Relaxed point defects in Pr2PdTiO7 (Imma)

Each is one defect in a periodic cell, named by the atoms that it adds and removes. Nearby atoms may have rearranged, and its site needn't be the most stable one. Unless it was free, the lattice is the bulk crystal's, which may come from another functional.

One O vacancy (O55Pd8Pr16Ti8), relaxed in PBEsol:
87
Lattice="-7.3616 7.3024 0 0 -7.3024 10.3566 14.7232 -14.6047 20.7132" pbc="T T T"
Pr -5.509 5.3 2.656
O -0.014 -1.84 3.901
O -2.181 0.367 3.885
O -5.193 3.265 3.88
Pd -3.68 0.005 5.189
Pd -3.679 3.635 5.186
O -3.704 1.824 6.052
O 2.158 -3.315 6.478
O -2.187 -0.35 6.486
O -0.014 -1.841 7
Ti -1.77 -1.833 7.723
Pr 1.808 -5.505 7.829
O -3.649 -1.851 8.503
O -1.495 -3.302 9.044
O -1.455 -0.345 9.016
O 3.694 -5.479 9.053
O 1.481 -3.309 9.068
O -5.746 -0.359 9.15
O -0.007 -5.497 9.542
Pr -3.491 -0.065 10.24
Pd -0.017 -3.653 10.358
Pr 3.639 -3.708 10.41
Pr -3.673 -3.646 10.355
Pd 0.121 -7.28 10.47
O -0.007 -1.81 11.216
O 5.88 -6.94 11.66
O -1.532 -3.99 11.665
O 1.458 -4.025 11.693
O -3.729 -1.783 11.655
O 3.555 -5.557 12.132
Ti -1.753 -5.507 12.936
Pr -1.856 -1.842 12.945
Ti 1.937 -5.295 13.088
O 0.024 -5.465 13.66
O 2.117 -6.963 14.119
O 7.357 -9.118 14.228
O 5.159 -6.941 14.198
O -2.173 -4.005 14.243
O 2.204 -3.952 14.282
O 3.69 -9.143 14.67
Pr 0.008 -7.282 15.503
Pd 3.661 -7.304 15.485
Pr 7.3 -10.869 15.618
O 3.661 -5.478 16.382
O 5.162 -7.651 16.748
O 5.171 -10.608 16.831
O 2.172 -7.665 16.813
O -0.001 -5.463 16.805
O 9.549 -10.58 16.872
O 7.35 -9.083 17.407
Pr 9.188 -12.769 18.118
Pr 5.512 -12.711 18.095
Ti 1.898 -9.161 18.121
Pr 5.501 -5.522 18.138
Ti 5.544 -9.07 18.153
O 3.623 -9.208 18.85
O 5.636 -7.645 19.273
O 11.014 -12.762 19.428
O 5.849 -10.569 19.435
O 8.852 -10.585 19.418
O 1.505 -7.652 19.393
O 7.342 -12.76 19.838
Pr 3.676 -7.349 20.64
Pd 7.377 -14.591 20.702
Pd 7.365 -10.939 20.729
O 7.471 -9.112 21.66
O 8.857 -14.249 22.014
O 13.251 -14.241 22.048
O 8.876 -11.359 22.004
O 5.845 -11.304 22.038
O 3.674 -9.133 22.006
O 11.046 -12.791 22.56
Pr 9.189 -16.354 23.289
Pr 12.905 -16.403 23.267
Ti 5.626 -12.781 23.339
Ti 9.313 -12.805 23.261
O 7.343 -12.785 24.054
O 9.542 -14.256 24.582
O 5.154 -11.318 24.583
O 11.063 -16.418 25.043
Pr 14.688 -18.253 25.934
Pd 11.058 -18.234 25.924
Pr 7.35 -14.587 25.888
O 12.545 -17.908 27.193
O 9.534 -14.955 27.211
O 7.352 -12.787 27.213
Ti 9.253 -16.39 28.547
